Relaxed structures from a DFT study of O on Te's site at the perfect screw dislocation in CdTe (F-43m)

They can include metastable forms and reference structures, such as a clean host or a free molecule. Learned potentials proposed many of the starting structures, and made any amorphous part.

The defect in the dipole's cell (Cd288OTe287), relaxed in r2SCAN:
576
Lattice="24.4714 -22.6404 2.3182 23.7863 22.6404 -2.3204 0 0 18.5481" pbc="T T T"
Cd 33.039 11.833 -0.916
Cd 30.352 8.058 -0.799
Cd 16.93 11.767 -0.845
Te 16.922 14.606 -0.791
Te 27.678 7.105 -0.66
Cd 22.296 7.997 -0.652
Te 22.296 10.838 -0.665
Te 30.356 10.897 -0.734
Cd 24.971 11.792 -0.63
Cd 19.573 15.604 -0.561
Te 24.958 14.629 -0.485
Cd 27.63 15.589 -0.532
Te 19.489 18.443 -0.288
Te 27.57 18.421 -0.244
Cd 22.177 19.339 -0.178
Te 2.268 -0.471 0.223
Cd 30.582 -3.243 0.344
Cd 45.154 0.448 0.326
Cd 4.927 0.504 0.278
Cd 40.043 3.986 0.289
Te 42.435 -0.379 0.362
Cd 14.462 -3.315 0.487
Te 10.3 -0.452 0.512
Te 36.065 -4.131 0.604
Te 4.872 3.331 0.55
Cd 7.542 4.28 0.756
Te 7.553 7.116 0.806
Cd 36.044 -6.968 0.922
Cd 37.084 0.433 0.878
Te 37.265 3.254 0.936
Te 39.78 6.849 0.882
Cd 10.239 8.022 1.081
Cd 12.907 11.819 1.138
Cd 34.388 8.018 1.217
Te 12.94 3.247 1.295
Te 15.602 7.032 1.346
Cd 11.926 -6.987 1.395
Cd 12.922 0.409 1.403
Te 34.375 10.86 1.378
Cd 15.624 4.188 1.538
Te 31.701 7.123 1.508
Cd 18.279 7.976 1.548
Te 18.276 10.816 1.484
Te 9.249 -7.965 1.599
Cd 31.712 4.288 1.58
Cd 20.942 11.789 1.643
Cd 29 11.824 1.6
Te 11.938 -4.149 1.72
Te 20.994 3.262 1.741
Te 23.65 7.072 1.674
Cd 26.324 8.029 1.662
Te 26.324 10.868 1.684
Te 20.921 14.631 1.75
Cd 38.584 -3.288 1.841
Te 34.466 -0.427 1.807
Te 29.044 3.336 1.774
Cd 23.664 4.233 1.807
Te 28.989 14.662 1.769
Cd 23.6 15.565 1.841
Te 18.359 -0.561 1.868
Cd 6.449 -3.243 1.971
Cd 21.02 0.427 1.995
Cd 29.07 0.508 2.037
Te 26.412 -0.47 2.094
Te 23.531 18.395 2.123
Cd 26.198 19.364 2.094
Te 23.897 -4.266 2.501
Cd 18.533 -3.349 2.531
Cd 26.559 -3.285 2.535
Te 6.276 -0.451 2.581
Te 46.503 -0.491 2.612
Cd 0.91 0.481 2.559
Te 31.952 -4.188 2.701
Te 21.178 -19.365 2.81
Cd 23.88 -18.419 2.787
Cd 23.953 -7.095 2.785
Te 15.879 -4.306 2.813
Cd 34.596 -3.169 2.786
Cd 41.099 0.389 2.814
Cd 8.926 0.523 2.836
Te 26.652 -11.787 2.948
Te 21.289 -8.072 2.856
Te 29.33 -7.982 2.864
Te 41.07 3.233 2.889
Cd 43.749 4.164 2.913
Te 23.957 -15.589 2.958
Cd 26.634 -14.625 2.968
Cd 21.294 -10.909 2.975
Cd 29.326 -10.821 3.03
Cd 32.009 -7.03 3.007
Cd 18.604 -14.697 3.059
Te 18.623 -11.865 3.141
Cd 15.927 -7.129 3.106
Te 38.451 -0.643 3.092
Te 8.905 3.348 3.085
Cd 38.446 7.898 3.231
Te 34.705 -11.775 3.251
Te 37.378 -7.98 3.282
Cd 35.831 4.191 3.299
Te 11.582 7.055 3.426
Cd 13.267 -10.842 3.498
Te 35.749 7.031 3.493
Te 14.247 10.841 3.485
Cd 11.583 4.212 3.578
Cd 14.259 7.999 3.641
Te 13.261 -7.999 3.672
Cd 33.039 11.829 3.721
Cd 40.045 -7.116 3.85
Cd 30.354 8.059 3.839
Cd 16.928 11.744 3.798
Cd 7.884 -7.036 3.946
Te 14.313 -0.66 3.854
Te 16.959 3.214 3.886
Te 33.125 3.364 3.854
Te 19.624 7.029 3.882
Te 30.355 10.897 3.905
Te 16.925 14.579 3.857
Cd 19.631 4.187 4.042
Te 27.679 7.105 3.978
Cd 22.294 8.003 3.984
Te 22.29 10.846 3.966
Cd 24.968 11.794 4.007
Te 40 -4.295 4.144
Cd 16.958 0.364 4.139
Cd 33.071 0.543 4.112
Te 25.021 3.304 4.138
Cd 27.691 4.268 4.09
Te 24.952 14.632 4.15
Cd 19.59 15.536 4.095
Cd 27.626 15.593 4.105
Cd 10.463 -3.195 4.175
Te 7.814 -4.195 4.253
Te 22.392 -0.509 4.342
Cd 42.649 -3.324 4.417
Te 30.425 -0.441 4.371
Cd 25.054 0.472 4.391
Te 19.526 18.362 4.404
Te 27.56 18.426 4.389
Cd 22.188 19.33 4.47
Cd 22.544 -3.321 4.801
Te 19.886 -4.304 4.863
Te 27.923 -4.217 4.88
Te 2.262 -0.462 4.858
Cd 4.925 0.509 4.916
Cd 30.587 -3.234 4.981
Cd 45.133 0.431 4.966
Te 25.279 -19.33 5.098
Te 25.307 -8.018 5.117
Cd 14.463 -3.315 5.124
Te 42.47 -0.542 5.093
Cd 27.961 -18.38 5.176
Cd 19.942 -7.132 5.171
Cd 27.976 -7.048 5.164
Te 36.062 -4.134 5.235
Te 10.296 -0.453 5.152
Te 4.862 3.337 5.174
Te 27.994 -15.544 5.288
Cd 22.621 -14.659 5.291
Te 22.643 -11.821 5.298
Cd 25.312 -10.854 5.264
Cd 39.782 4.165 5.325
Te 19.959 -15.629 5.375
Cd 30.67 -14.589 5.428
Te 30.684 -11.749 5.363
Te 17.276 -8.085 5.414
Te 33.371 -7.963 5.352
Cd 7.535 4.28 5.388
Te 7.551 7.117 5.441
Cd 17.276 -10.921 5.469
Cd 33.365 -10.806 5.544
Cd 37.059 0.391 5.535
Cd 36.041 -6.97 5.556
Te 37.104 3.228 5.631
Te 39.752 7.002 5.576
Cd 10.237 8.024 5.717
Te 14.616 -11.882 5.756
Cd 34.407 8.003 5.846
Cd 12.906 11.822 5.775
Te 12.934 3.244 5.935
Cd 11.925 -6.987 6.035
Cd 12.92 0.406 6.042
Te 15.598 7.029 5.986
Te 34.387 10.846 6.005
Te 31.716 7.116 6.137
Te 18.276 10.806 6.129
Te 9.25 -7.968 6.236
Cd 15.619 4.186 6.177
Cd 31.737 4.28 6.185
Cd 18.277 7.967 6.189
Cd 29.001 11.823 6.24
Te 23.651 7.072 6.308
Cd 26.327 8.029 6.3
Te 26.325 10.868 6.319
Cd 20.947 11.766 6.292
Te 11.939 -4.149 6.358
Te 34.434 -0.447 6.436
Te 20.998 3.262 6.379
Te 29.061 3.34 6.404
Cd 23.669 4.234 6.448
Te 20.932 14.604 6.417
Te 28.989 14.661 6.403
Cd 38.587 -3.309 6.471
Te 18.361 -0.562 6.505
Cd 23.603 15.559 6.484
Cd 6.442 -3.24 6.609
Cd 21.022 0.427 6.632
Te 26.415 -0.465 6.731
Cd 29.074 0.512 6.673
Cd 26.201 19.363 6.739
Te 23.537 18.388 6.773
Te 23.899 -4.256 7.14
Cd 18.533 -3.35 7.166
Cd 26.563 -3.279 7.174
Te 6.27 -0.447 7.221
Cd 0.909 0.472 7.204
Te 31.949 -4.191 7.338
Te 46.503 -0.502 7.256
Cd 23.957 -7.085 7.424
Te 15.88 -4.31 7.449
Cd 34.595 -3.183 7.425
Te 21.311 -19.379 7.539
Cd 23.982 -18.416 7.467
Te 21.291 -8.055 7.496
Te 29.333 -7.979 7.502
Cd 41.076 0.379 7.469
Cd 8.922 0.524 7.476
Te 23.987 -15.58 7.597
Cd 26.657 -14.615 7.611
Te 26.665 -11.777 7.588
Cd 21.298 -10.89 7.618
Cd 32.011 -7.031 7.645
Cd 18.639 -14.684 7.711
Cd 29.338 -10.816 7.67
Cd 15.927 -7.133 7.74
Te 38.437 -0.657 7.742
Te 41.065 3.226 7.694
Te 8.893 3.35 7.725
Te 18.629 -11.846 7.78
Te 34.704 -11.773 7.887
Te 37.379 -7.977 7.918
Cd 38.419 7.968 7.935
Cd 35.758 4.201 7.998
Cd 13.284 -10.87 8.106
Te 11.579 7.058 8.063
Te 14.246 10.848 8.124
Cd 11.572 4.214 8.215
Te 35.739 7.043 8.151
Te 13.266 -8.021 8.298
Cd 14.256 8.004 8.279
Cd 16.928 11.75 8.437
Cd 33.053 11.82 8.353
Cd 40.047 -7.115 8.486
Te 14.314 -0.664 8.491
Te 16.959 3.211 8.522
Te 33.08 3.351 8.507
Te 19.625 7.024 8.521
Cd 30.369 8.049 8.475
Te 30.365 10.889 8.538
Te 16.927 14.587 8.497
Cd 7.885 -7.039 8.582
Te 27.69 7.105 8.614
Cd 22.296 7.992 8.623
Te 22.296 10.832 8.611
Cd 24.971 11.79 8.645
Cd 19.63 4.183 8.678
Cd 27.718 4.268 8.731
Cd 19.588 15.553 8.742
Cd 27.631 15.589 8.742
Te 40.002 -4.294 8.782
Cd 10.464 -3.199 8.812
Cd 16.959 0.36 8.776
Cd 33.067 0.527 8.753
Te 25.039 3.31 8.775
Te 24.959 14.627 8.79
Te 7.814 -4.197 8.886
Te 22.398 -0.502 8.981
Te 30.419 -0.447 9.01
Cd 25.06 0.478 9.03
Te 27.57 18.421 9.026
Cd 42.652 -3.331 9.067
Te 19.517 18.381 9.07
Cd 22.183 19.332 9.112
Cd 22.546 -3.314 9.439
Te 19.887 -4.294 9.502
Te 27.925 -4.217 9.519
Te 2.257 -0.465 9.509
Cd 30.59 -3.237 9.622
Cd 45.132 0.425 9.608
Cd 4.918 0.509 9.559
Te 42.467 -0.546 9.747
Te 25.331 -19.338 9.781
Cd 28.002 -18.376 9.83
Te 25.308 -8.016 9.755
Cd 19.943 -7.12 9.812
Cd 27.978 -7.048 9.803
Cd 14.461 -3.321 9.76
Te 10.3 -0.456 9.786
Te 4.86 3.335 9.843
Cd 19.953 -18.462 9.884
Te 28.009 -15.54 9.932
Cd 22.64 -14.659 9.924
Te 22.646 -11.82 9.934
Cd 25.315 -10.852 9.901
Te 36.063 -4.129 9.875
Te 19.97 -15.622 10.025
Te 30.691 -11.744 10.003
Te 33.376 -7.959 9.991
Cd 7.533 4.282 10.036
Cd 30.681 -14.583 10.069
Cd 17.286 -10.908 10.111
Te 17.278 -8.073 10.053
Cd 39.783 4.164 10.121
Te 7.553 7.119 10.085
Cd 33.372 -10.802 10.184
Cd 36.046 -6.965 10.193
Cd 37.056 0.403 10.191
Te 39.754 7.006 10.243
Te 37.097 3.239 10.3
Te 14.611 -11.829 10.417
Cd 10.238 8.029 10.358
Cd 12.909 11.836 10.414
Cd 34.407 8.008 10.505
Te 12.936 3.246 10.567
Te 15.599 7.031 10.621
Cd 11.934 -7.006 10.667
Cd 12.922 0.408 10.676
Te 34.386 10.851 10.653
Cd 15.62 4.187 10.811
Te 31.719 7.113 10.785
Cd 18.277 7.97 10.825
Te 18.276 10.81 10.766
Te 9.254 -7.976 10.868
Cd 31.76 4.277 10.868
Te 23.654 7.069 10.947
Cd 26.329 8.027 10.932
Cd 20.948 11.766 10.928
Cd 29.005 11.82 10.869
Te 11.94 -4.163 10.991
Te 20.999 3.261 11.015
Te 26.329 10.866 10.955
Te 28.994 14.659 11.039
Cd 38.587 -3.285 11.101
Te 18.362 -0.561 11.143
Te 34.433 -0.446 11.08
Te 29.077 3.342 11.056
Cd 23.67 4.231 11.079
Te 20.936 14.604 11.053
Cd 23.608 15.559 11.121
Cd 6.45 -3.242 11.244
Cd 21.022 0.427 11.27
Cd 29.079 0.513 11.315
Te 26.419 -0.463 11.37
Te 23.545 18.387 11.407
Cd 26.209 19.358 11.371
Te 23.899 -4.256 11.777
Cd 18.532 -3.349 11.807
Cd 26.562 -3.277 11.81
Cd 0.893 0.477 11.85
Te 6.278 -0.45 11.854
Te 46.489 -0.5 11.908
Te 31.961 -4.187 11.979
Cd 23.978 -18.419 12.119
Te 21.292 -8.055 12.133
Te 29.338 -7.976 12.14
Cd 23.957 -7.085 12.063
Te 15.878 -4.308 12.088
Cd 34.61 -3.178 12.078
Cd 41.106 0.375 12.138
Cd 8.928 0.524 12.11
Te 21.306 -19.383 12.19
Te 23.988 -15.582 12.238
Cd 26.657 -14.615 12.249
Te 26.667 -11.777 12.225
Cd 43.737 4.153 12.219
Cd 21.3 -10.89 12.255
Cd 29.339 -10.814 12.309
Cd 32.016 -7.027 12.285
Cd 18.641 -14.683 12.364
Te 18.63 -11.846 12.421
Cd 15.927 -7.132 12.382
Te 38.444 -0.644 12.388
Te 8.906 3.35 12.361
Te 34.709 -11.767 12.528
Te 41.067 3.215 12.485
Te 37.386 -7.96 12.559
Cd 38.448 7.901 12.632
Cd 35.842 4.21 12.703
Te 11.584 7.06 12.7
Cd 13.286 -10.868 12.785
Te 35.744 7.048 12.811
Te 14.249 10.851 12.758
Te 13.266 -8.019 12.948
Cd 11.583 4.215 12.851
Cd 14.26 8.007 12.915
Cd 33.042 11.828 12.992
Cd 40.054 -7.092 13.124
Te 14.315 -0.661 13.126
Cd 30.358 8.055 13.11
Cd 16.929 11.758 13.072
Te 16.926 14.597 13.132
Cd 7.888 -7.04 13.213
Te 16.96 3.214 13.157
Te 33.142 3.36 13.178
Te 19.626 7.027 13.157
Te 22.297 10.836 13.25
Te 30.358 10.894 13.176
Cd 19.631 4.186 13.313
Te 27.683 7.104 13.25
Cd 22.297 7.995 13.259
Cd 24.973 11.79 13.28
Te 40.014 -4.264 13.412
Cd 10.467 -3.198 13.444
Cd 16.959 0.364 13.412
Cd 33.08 0.535 13.401
Te 25.028 3.305 13.411
Cd 27.7 4.267 13.361
Te 24.961 14.626 13.427
Cd 19.587 15.558 13.369
Cd 27.633 15.589 13.377
Te 7.818 -4.199 13.522
Te 22.395 -0.507 13.618
Cd 42.642 -3.258 13.729
Te 30.431 -0.441 13.652
Cd 25.057 0.473 13.667
Te 19.529 18.391 13.684
Te 27.572 18.42 13.664
Cd 22.198 19.342 13.744
Te 19.885 -4.302 14.14
Cd 22.543 -3.319 14.077
Te 2.271 -0.47 14.134
Te 27.925 -4.216 14.154
Cd 45.084 0.438 14.237
Cd 4.929 0.506 14.19
Cd 30.589 -3.234 14.254
Te 25.308 -8.019 14.392
Cd 27.977 -7.048 14.438
Cd 14.463 -3.315 14.398
Te 10.3 -0.455 14.423
Te 25.279 -19.337 14.462
Cd 27.958 -18.381 14.483
Cd 25.312 -10.856 14.537
Cd 19.941 -7.13 14.451
Te 36.105 -4.093 14.524
Te 42.412 -0.461 14.491
Te 4.873 3.333 14.466
Te 27.997 -15.543 14.575
Cd 22.623 -14.664 14.557
Te 22.644 -11.825 14.571
Te 30.692 -11.743 14.643
Te 33.39 -7.946 14.629
Te 19.962 -15.637 14.672
Cd 30.673 -14.583 14.709
Te 17.275 -8.083 14.693
Cd 7.543 4.284 14.667
Te 7.555 7.12 14.72
Cd 17.277 -10.919 14.752
Cd 33.373 -10.792 14.822
Cd 36.061 -6.936 14.835
Cd 37.049 0.418 14.841
Te 39.778 6.892 14.942
Te 37.212 3.252 15.003
Cd 10.241 8.03 14.993
Cd 12.911 11.833 15.049
Te 14.619 -11.877 15.078
Cd 39.993 4.018 15.097
Te 12.939 3.246 15.205
Cd 34.39 8.02 15.151
Cd 11.928 -6.989 15.303
Cd 12.922 0.408 15.313
Te 15.601 7.032 15.257
Te 34.377 10.862 15.289
Cd 15.623 4.188 15.448
Te 31.704 7.119 15.419
Te 18.278 10.814 15.4
Te 9.251 -7.969 15.507
Cd 31.728 4.284 15.483
Cd 18.279 7.973 15.461
Cd 29.002 11.823 15.509
Te 11.94 -4.15 15.63
Te 23.652 7.07 15.585
Cd 26.326 8.029 15.57
Te 26.326 10.867 15.594
Cd 20.947 11.777 15.564
Cd 38.643 -3.197 15.73
Te 34.446 -0.442 15.729
Te 20.996 3.262 15.652
Te 29.055 3.338 15.684
Cd 23.666 4.232 15.717
Te 20.931 14.616 15.686
Te 28.992 14.661 15.678
Te 18.361 -0.561 15.778
Cd 23.606 15.56 15.755
Cd 6.451 -3.243 15.88
Cd 21.021 0.427 15.906
Te 26.415 -0.468 16.008
Cd 29.074 0.51 15.951
Te 23.544 18.388 16.043
Cd 26.209 19.357 16.01
Te 23.897 -4.264 16.414
Cd 18.533 -3.348 16.443
Cd 26.559 -3.283 16.448
Te 6.279 -0.452 16.491
Te 46.501 -0.494 16.515
Cd 0.907 0.461 16.472
Te 31.954 -4.191 16.612
Cd 23.953 -7.094 16.7
Te 15.879 -4.306 16.724
Cd 34.599 -3.186 16.706
Cd 8.928 0.525 16.746
Cd 23.87 -18.435 16.797
Te 21.288 -8.07 16.772
Te 29.332 -7.984 16.775
Cd 41.072 0.963 16.792
Te 21.172 -19.385 16.923
Te 23.957 -15.599 16.877
Cd 26.633 -14.63 16.889
Te 26.653 -11.79 16.864
Cd 21.296 -10.906 16.896
Cd 29.326 -10.823 16.945
Cd 32.01 -7.033 16.917
O 41.084 3.247 16.935
Cd 43.231 3.998 16.857
Cd 18.622 -14.693 17.012
Cd 15.926 -7.128 17.017
Te 38.574 -0.49 17.014
Te 8.907 3.35 16.996
Te 18.624 -11.862 17.06
Te 34.71 -11.767 17.163
Te 37.386 -7.963 17.193
Cd 38.427 7.98 17.229
Cd 35.754 4.199 17.304
Te 11.586 7.06 17.336
Cd 13.271 -10.847 17.4
Te 35.737 7.049 17.433
Te 14.252 10.85 17.394
Cd 11.584 4.215 17.488
Te 13.261 -8.003 17.58
Cd 14.262 8.007 17.551
Cd 40.047 -7.072 17.752
Te 14.314 -0.661 17.764
Te 16.959 3.213 17.795
Te 33.079 3.356 17.799
Te 19.625 7.028 17.793
Cd 7.886 -7.037 17.853
Te 39.99 -4.242 18.043
Cd 16.959 0.363 18.049
Cd 33.072 0.532 18.047
Te 25.024 3.306 18.048
Cd 19.63 4.186 17.951
Cd 27.695 4.269 17.998
Cd 10.466 -3.194 18.083
Te 7.817 -4.196 18.161
Cd 42.61 -3.187 18.272
Te 22.393 -0.507 18.254
Te 30.424 -0.449 18.286
Cd 25.055 0.474 18.303
Cd 22.544 -3.318 18.713
Te 19.887 -4.3 18.776
Te 27.918 -4.23 18.79
Te 25.295 -8.047 19.027
Te 25.311 -19.349 19.055
Cd 27.984 -18.379 19.103
Cd 19.943 -7.126 19.085
Cd 27.963 -7.065 19.074
Te 27.998 -15.544 19.206
Cd 22.551 -14.75 19.195
Te 22.61 -11.892 19.207
Cd 25.275 -10.891 19.173
Te 19.879 -15.774 19.3
Cd 30.673 -14.586 19.343
Te 30.686 -11.748 19.277
Te 17.277 -8.076 19.327
Te 33.373 -7.961 19.264
Cd 17.28 -10.911 19.386
Cd 33.367 -10.805 19.457
Te 14.605 -11.825 19.697
